Relaxed structures from a DFT study of these cases:
- solid Zr(C8H13O3)2(OiPr)2 (C8H13O3 has SMILES CC([O-])=CC(=O)OC(C)(C)C); molecular crystal, 2 formula units per primitive cell, an ordered model of a disordered crystal
- gaseous Zr(C8H13O3)2(OiPr)2 (C8H13O3 has SMILES CC([O-])=CC(=O)OC(C)(C)C); 2 formula units per primitive cell, an ordered model of a disordered crystal

They can include metastable forms, forms that only their symmetry keeps from distorting, and reference structures, such as a clean host or a free molecule. Many lattices were held, and may come from another functional.

The crystal (ZrC22H40O8), relaxed in rev-vdW-DF2 with the lattice free:
{"group": "C2/c", "cell": {"a": 9.854, "b": 15.172, "c": 18.255, "beta": 99.7}, "sites": [["C", "8f", 0.0548, 0.464, 0.8636], ["C", "8f", 0.0564, 0.1584, 0.5553], ["C", "8f", 0.0777, 0.1135, 0.1444], ["C", "8f", 0.1321, 0.36, 0.0598], ["C", "8f", 0.1367, 0.44, 0.1107], ["C", "8f", 0.1368, 0.1731, 0.6334], ["C", "8f", 0.187, 0.4138, 0.1914], ["C", "8f", 0.2005, 0.4534, 0.8769], ["C", "8f", 0.2216, 0.4857, 0.5847], ["C", "8f", 0.2298, 0.2766, 0.3689], ["C", "8f", 0.2324, 0.1117, 0.1563], ["H", "8f", 0.0259, 0.2224, 0.5291], ["H", "8f", 0.0319, 0.0695, 0.0991], ["H", "8f", 0.0375, 0.1195, 0.9432], ["H", "8f", 0.0397, 0.1811, 0.1328], ["H", "8f", 0.0429, 0.0923, 0.1961], ["H", "8f", 0.0626, 0.3096, 0.0762], ["H", "8f", 0.096, 0.3782, 0.0014], ["H", "8f", 0.1196, 0.3626, 0.2088], ["H", "8f", 0.1201, 0.1236, 0.5203], ["H", "8f", 0.1597, 0.3167, 0.3964], ["H", "8f", 0.1629, 0.1082, 0.66], ["H", "8f", 0.1706, 0.4606, 0.5304], ["H", "8f", 0.1771, 0.0123, 0.9219], ["H", "8f", 0.1781, 0.2602, 0.3123], ["H", "8f", 0.1905, 0.4705, 0.229], ["H", "8f", 0.2087, 0.1145, 0.8038], ["H", "8f", 0.2355, 0.3308, 0.0645], ["H", "8f", 0.2372, 0.4314, 0.6249], ["H", "8f", 0.2391, 0.0007, 0.5864], ["H", "8f", 0.2477, 0.2854, 0.5998], ["O", "8f", 0.0115, 0.4663, 0.3991], ["O", "8f", 0.0296, 0.4145, 0.677], ["O", "8f", 0.0542, 0.2188, 0.6772], ["O", "8f", 0.2063, 0.3277, 0.7995], ["Zr", "4e", 0, 0.2999, 0.75]]}

A free molecule (22 C, 40 H, 8 O and 1 Zr atoms), relaxed in rev-vdW-DF2:
71
pbc="F F F"
H 1.937 -2.787 -1.88
H 0.803 3.136 2.139
H -0.755 -2.606 -4.092
H 1.038 -2.684 -4.07
H 0.185 -1.135 -4.381
H -2.12 2.24 3.82
H -0.43 2.761 4.128
H -0.914 1.042 4.313
H -2.192 -4.113 -0.545
H -2.52 -5.029 0.955
H -1.154 -3.875 0.888
H -3.454 -3.71 3.035
H -3.739 -1.952 2.862
H -2.071 -2.582 2.908
H -3.207 3.425 0.035
H -3.47 4.266 -1.521
H -1.897 3.487 -1.176
H -3.647 2.805 -3.706
H -3.513 1.028 -3.548
H -2.075 2.054 -3.3
H 3.585 -4.015 2.038
H 4.031 -2.829 3.297
H 4.524 -2.56 1.601
H 0.365 -2.184 2.736
H 1.591 -2.743 3.91
H 1.1 -3.806 2.567
H 3.401 -0.293 1.563
H 2.96 -0.522 3.274
H 1.697 -0.118 2.081
H 2.787 4.827 -1.435
H 3.738 3.819 -2.563
H 3.961 3.641 -0.799
H 0.309 2.269 -2.672
H 1.552 3.144 -3.612
H 0.573 4.02 -2.409
H 3.449 1.165 -0.915
H 3.288 1.318 -2.684
H 1.968 0.585 -1.735
H -4.137 -3.144 0.7
H -4.586 2.032 -1.525
O 2.183 -2.434 0.56
O 1.574 2.912 -0.205
O 0.226 -1.278 0.538
O -0.004 1.306 -0.517
O -0.903 -1.033 -1.968
O -1.479 0.73 1.742
O -2.703 -1.713 0.44
O -2.915 0.997 -0.971
C 1.112 -1.926 -0.087
C 0.563 2.139 0.245
C 1.11 -2.202 -1.483
C 0.235 2.374 1.61
C 0.115 -1.752 -2.336
C -0.757 1.67 2.276
C 0.166 -2.074 -3.805
C -1.059 1.96 3.72
C -2.188 -4.058 0.554
C -3.094 -2.787 2.553
C -2.987 3.399 -1.043
C -3.164 1.99 -3.145
C 3.722 -2.944 2.248
C 1.291 -2.76 2.85
C 2.623 -0.684 2.238
C 3.222 3.829 -1.592
C 1.067 3.06 -2.627
C 2.737 1.367 -1.731
C -3.1 -2.93 1.033
C -3.486 2.091 -1.655
C 2.424 -2.18 2.004
C 2.133 2.76 -1.574
Zr -1.626 -0.207 -0.154

A free molecule (22 C, 40 H, 8 O and 1 Zr atoms), relaxed in rev-vdW-DF2:
71
pbc="F F F"
H 2.962 0.87 2.348
H -3.737 -1.055 0.291
H 3.807 3.094 -0.203
H 3.645 3.006 1.582
H 2.387 3.802 0.579
H -3.037 -2.84 -2.621
H -3.848 -3.021 -1.03
H -2.229 -3.736 -1.327
H 4.319 -0.691 -1.733
H 4.771 -2.39 -2.057
H 3.544 -2.009 -0.811
H 3 -3.94 -3.242
H 1.42 -3.229 -3.688
H 1.814 -3.511 -1.972
H -2.871 1.138 -3.51
H -3.144 2.886 -3.776
H -2.694 2.283 -2.152
H -1.058 4.494 -3.687
H 0.552 3.773 -3.386
H -0.652 3.838 -2.071
H 1.333 -2.431 4.665
H 2.705 -3.27 3.89
H 1.146 -4.116 4.101
H 2.693 -3.655 1.369
H 1.215 -3.297 0.427
H 1.215 -4.615 1.634
H -0.636 -1.668 3.27
H -0.875 -3.358 2.758
H -0.723 -2.074 1.53
H -4.445 2.809 2.33
H -3.267 3.512 3.475
H -3.696 1.781 3.584
H -3.076 3.537 0.306
H -1.315 3.221 0.27
H -2.002 4.353 1.47
H -1.27 1.097 3.378
H -0.821 2.821 3.33
H -0.262 1.725 2.039
H 3.244 -1.526 -3.835
H -0.913 2.197 -4.66
O 1.856 -1.348 2.396
O -2.88 1.059 1.261
O 1.03 -0.924 0.322
O -1.064 0.885 -0.094
O 1.693 1.567 -0.662
O -1.042 -1.392 -1.652
O 1.806 -0.88 -2.537
O -0.298 1.311 -2.925
C 1.713 -0.55 1.317
C -2.165 0.417 0.314
C 2.395 0.693 1.436
C -2.776 -0.785 -0.142
C 2.355 1.669 0.452
C -2.192 -1.612 -1.089
C 3.1 2.964 0.631
C -2.883 -2.874 -1.531
C 3.935 -1.72 -1.8
C 2.231 -3.209 -2.946
C -2.531 2.148 -3.233
C -0.521 3.692 -3.156
C 1.613 -3.146 3.877
C 1.594 -3.605 1.408
C -0.364 -2.415 2.508
C -3.518 2.615 2.89
C -2.173 3.412 0.924
C -1.099 1.955 2.709
C 2.825 -1.805 -2.846
C -1.05 2.319 -3.565
C 1.145 -2.649 2.512
C -2.375 2.283 1.935
Zr 0.442 0.12 -1.579
